Relaxed surfaces of MgNi3C (Pm-3m)

Miller indices refer to the conventional cell with roughly a = 3.8 Å. A slab's termination, or an adsorbate's site, needn't be the most stable one. Unless it was free, the lattice is the bulk crystal's, which may come from another functional.

A (100) slab (3 C, 3 Mg and 9 Ni atoms), relaxed in RPBE with the first 7 atoms held:
15
Lattice="3.8514 0 0 0 3.8514 0 0 0 23.9486" pbc="T T F"
Mg 0 0 5.75
Ni 1.926 1.926 6.022
Ni 1.926 0 7.831
Ni 0 1.926 7.831
C 1.926 1.926 7.84
Mg 0 0 9.761
Ni 1.926 1.926 9.761
Ni 1.926 0 11.686
Ni 0 1.926 11.686
C 1.926 1.926 11.681
Mg 0 0 13.597
Ni 1.926 1.926 13.612
Ni 1.926 0 15.452
Ni 0 1.926 15.452
C 1.926 1.926 15.588

A (100) slab with H added as an adsorbate (12 C, 1 H, 12 Mg and 36 Ni atoms), relaxed in RPBE with the first 32 atoms held:
61
Lattice="7.7029 0 0 0 7.7029 0 0 0 23.9486" pbc="T T F"
C 1.926 1.926 5.856
C 5.777 1.926 5.856
C 1.926 5.777 5.856
C 5.777 5.777 5.856
Ni 1.926 0 5.991
Ni 5.777 0 5.991
Ni 0 1.926 5.991
Ni 3.851 1.926 5.991
Ni 1.926 3.851 5.991
Ni 5.777 3.851 5.991
Ni 0 5.777 5.991
Ni 3.851 5.777 5.991
Mg 0 0 7.849
Mg 3.851 0 7.849
Ni 1.926 1.926 7.832
Ni 5.777 1.926 7.832
Mg 0 3.851 7.849
Mg 3.851 3.851 7.849
Ni 1.926 5.777 7.832
Ni 5.777 5.777 7.832
Ni 1.926 0 9.761
Ni 5.777 0 9.761
Ni 0 1.926 9.761
C 1.926 1.926 9.761
Ni 3.851 1.926 9.761
C 5.777 1.926 9.761
Ni 1.926 3.851 9.761
Ni 5.777 3.851 9.761
Ni 0 5.777 9.761
C 1.926 5.777 9.761
Ni 3.851 5.777 9.761
C 5.777 5.777 9.761
Ni 1.935 1.917 11.668
Ni 5.787 1.933 11.683
Mg 3.855 3.857 11.696
Mg 7.697 3.858 11.699
Ni 1.919 5.767 11.683
Ni 5.77 5.784 11.694
Mg 3.857 7.698 11.678
Mg 7.697 7.699 11.696
Ni 0.008 1.933 13.621
C 1.932 1.92 13.574
Ni 3.863 1.912 13.584
C 5.785 1.929 13.605
Ni 1.918 3.844 13.621
C 1.922 5.769 13.605
Ni 3.853 5.799 13.64
C 5.776 5.779 13.622
Ni 1.94 7.692 13.584
Ni 5.755 7.702 13.64
Ni 5.766 3.861 13.667
Ni 7.693 5.788 13.667
Ni 1.913 1.938 15.433
Ni 5.816 1.907 15.416
Ni 1.944 5.738 15.416
Ni 5.739 5.815 15.45
Mg 0.054 0.018 15.699
Mg 3.759 0.093 15.744
Mg 3.833 3.798 15.699
Mg 7.702 3.853 15.707
H 2.399 1.452 16.838

A (100) slab with H added as an adsorbate (12 C, 1 H, 12 Mg and 36 Ni atoms), relaxed in RPBE with the first 32 atoms held:
61
Lattice="7.7029 0 0 0 7.7029 0 0 0 23.9486" pbc="T T F"
C 1.926 1.926 5.856
C 5.777 1.926 5.856
C 1.926 5.777 5.856
C 5.777 5.777 5.856
Ni 1.926 0 5.991
Ni 5.777 0 5.991
Ni 0 1.926 5.991
Ni 3.851 1.926 5.991
Ni 1.926 3.851 5.991
Ni 5.777 3.851 5.991
Ni 0 5.777 5.991
Ni 3.851 5.777 5.991
Mg 0 0 7.849
Mg 3.851 0 7.849
Ni 1.926 1.926 7.832
Ni 5.777 1.926 7.832
Mg 0 3.851 7.849
Mg 3.851 3.851 7.849
Ni 1.926 5.777 7.832
Ni 5.777 5.777 7.832
Ni 1.926 0 9.761
Ni 5.777 0 9.761
Ni 0 1.926 9.761
C 1.926 1.926 9.761
Ni 3.851 1.926 9.761
C 5.777 1.926 9.761
Ni 1.926 3.851 9.761
Ni 5.777 3.851 9.761
Ni 0 5.777 9.761
C 1.926 5.777 9.761
Ni 3.851 5.777 9.761
C 5.777 5.777 9.761
Mg 3.851 0.022 11.707
Ni 1.949 1.926 11.681
Ni 5.754 1.926 11.681
Mg 3.851 3.829 11.707
Mg 0 3.874 11.66
Ni 1.93 5.777 11.683
Ni 5.773 5.777 11.683
Mg 0 7.681 11.66
Ni 0 1.926 13.404
Ni 3.851 5.777 13.543
Ni 1.899 0.006 13.626
Ni 5.804 0.006 13.626
C 1.922 1.926 13.62
C 5.781 1.926 13.62
Ni 1.899 3.845 13.626
Ni 5.804 3.845 13.626
Ni 0 5.777 13.622
C 1.932 5.777 13.613
C 5.77 5.777 13.613
Ni 3.851 1.926 13.796
Ni 1.565 1.926 15.437
Ni 6.137 1.926 15.437
Ni 2.068 5.777 15.426
Ni 5.634 5.777 15.426
Mg 3.851 0.095 15.71
Mg 3.851 3.756 15.71
Mg 0 4.076 15.744
Mg 0 7.478 15.744
H 0 1.926 16.283

A (100) slab with H added as an adsorbate (12 C, 1 H, 12 Mg and 36 Ni atoms), relaxed in RPBE with the first 28 atoms held:
61
Lattice="7.7029 0 0 0 7.7029 0 0 0 23.9486" pbc="T T F"
Mg 0 0 5.75
Mg 3.851 0 5.75
Mg 0 3.851 5.75
Mg 3.851 3.851 5.75
Ni 1.926 1.926 6.022
Ni 5.777 1.926 6.022
Ni 1.926 5.777 6.022
Ni 5.777 5.777 6.022
Ni 1.926 0 7.831
Ni 5.777 0 7.831
Ni 0 1.926 7.831
C 1.926 1.926 7.84
Ni 3.851 1.926 7.831
C 5.777 1.926 7.84
Ni 1.926 3.851 7.831
Ni 5.777 3.851 7.831
Ni 0 5.777 7.831
C 1.926 5.777 7.84
Ni 3.851 5.777 7.831
C 5.777 5.777 7.84
Mg 0 0 9.761
Mg 3.851 0 9.761
Ni 1.926 1.926 9.761
Ni 5.777 1.926 9.761
Mg 0 3.851 9.761
Mg 3.851 3.851 9.761
Ni 1.926 5.777 9.761
Ni 5.777 5.777 9.761
Ni 1.926 0.003 11.68
Ni 5.777 0.001 11.695
Ni 0.003 1.926 11.68
C 1.926 1.926 11.742
Ni 3.848 1.926 11.68
C 5.777 1.926 11.666
Ni 1.926 3.848 11.68
Ni 5.777 3.85 11.695
Ni 0.001 5.777 11.695
C 1.926 5.777 11.666
Ni 3.85 5.777 11.695
C 5.777 5.777 11.667
Mg 0.006 0.006 13.58
Mg 3.845 0.006 13.58
Ni 5.777 1.926 13.587
Mg 0.006 3.845 13.58
Mg 3.845 3.845 13.58
Ni 1.926 5.777 13.587
Ni 5.777 5.777 13.593
Ni 1.926 1.926 13.663
Ni 5.777 0.001 15.413
Ni 3.865 1.926 15.424
Ni 7.69 1.926 15.424
Ni 1.926 3.865 15.424
Ni 5.777 3.851 15.413
Ni 0.001 5.777 15.413
Ni 3.851 5.777 15.413
Ni 1.926 7.69 15.424
C 5.777 1.926 15.55
C 1.926 5.777 15.55
C 5.777 5.777 15.57
C 1.926 1.926 15.909
H 1.926 1.926 17.023
